Relaxed structures: P63/mmc TaS2(0001) on P63/mmc Zn(0001)

12 cells of TaS2(0001) on 19 of Zn(0001), with [01-10] along [7-810]; the film is strained by −0.5% and −0.5% in the plane and +0.5% along its normal. The learned potential PET-MAD placed the film on the substrate, for up to three pairs of terminations. DFT then relaxed up to 6 Å on each side of the interface, with the rest of the substrate held and the rest of the film rigid, and the same atoms of each slab alone.

The strained slab of P63/mmc TaS2(0001) alone (48 S and 24 Ta atoms), relaxed in r2SCAN+rVV10:
72
Lattice="-1.3139 -11.3785 0 9.1972 -6.8271 0 0 0 22.4" pbc="T T F"
S 6.806 -14.019 6.6
S 3.522 -13.639 6.6
S 5.492 -10.985 6.599
S 2.207 -10.605 6.6
S -1.078 -10.226 6.599
S 7.463 -8.33 6.6
S 4.178 -7.95 6.599
S 0.893 -7.571 6.6
S 6.149 -5.295 6.6
S 2.864 -4.916 6.599
S -0.42 -4.537 6.6
S 1.55 -1.882 6.599
Ta 6.588 -15.915 8.161
Ta 5.275 -12.88 8.161
Ta 1.988 -12.502 8.161
Ta 7.244 -10.226 8.161
Ta 3.961 -9.846 8.161
Ta 0.675 -9.467 8.161
Ta 5.931 -7.191 8.161
Ta 2.646 -6.811 8.161
Ta -0.639 -6.432 8.161
Ta 4.616 -4.157 8.161
Ta 1.333 -3.778 8.161
Ta 0.018 -0.742 8.161
S 6.802 -14.021 9.714
S 3.518 -13.641 9.714
S 5.488 -10.986 9.715
S 2.204 -10.607 9.714
S -1.081 -10.228 9.715
S 7.459 -8.332 9.714
S 4.174 -7.952 9.714
S 0.89 -7.573 9.714
S 6.145 -5.297 9.714
S 2.86 -4.918 9.714
S -0.424 -4.538 9.714
S 1.546 -1.883 9.714
S 5.048 -14.781 12.685
S 7.018 -12.126 12.685
S 3.734 -11.746 12.685
S 0.449 -11.367 12.685
S 5.705 -9.091 12.685
S 2.42 -8.712 12.685
S -0.865 -8.333 12.685
S 7.675 -6.436 12.685
S 4.391 -6.057 12.685
S 1.106 -5.678 12.685
S 3.077 -3.023 12.685
S -0.208 -2.644 12.685
Ta 6.578 -15.92 14.235
Ta 5.264 -12.885 14.235
Ta 1.98 -12.506 14.235
Ta 7.235 -10.23 14.235
Ta 3.951 -9.851 14.235
Ta 0.666 -9.472 14.235
Ta 5.921 -7.196 14.235
Ta 2.637 -6.817 14.235
Ta -0.648 -6.437 14.235
Ta 4.607 -4.162 14.235
Ta 1.323 -3.783 14.235
Ta 0.009 -0.748 14.235
S 5.048 -14.781 15.801
S 7.019 -12.126 15.801
S 3.734 -11.746 15.801
S 0.449 -11.367 15.801
S 5.705 -9.091 15.801
S 2.42 -8.712 15.801
S -0.864 -8.333 15.801
S 7.676 -6.436 15.801
S 4.391 -6.057 15.801
S 1.106 -5.678 15.801
S 3.077 -3.023 15.801
S -0.208 -2.644 15.801
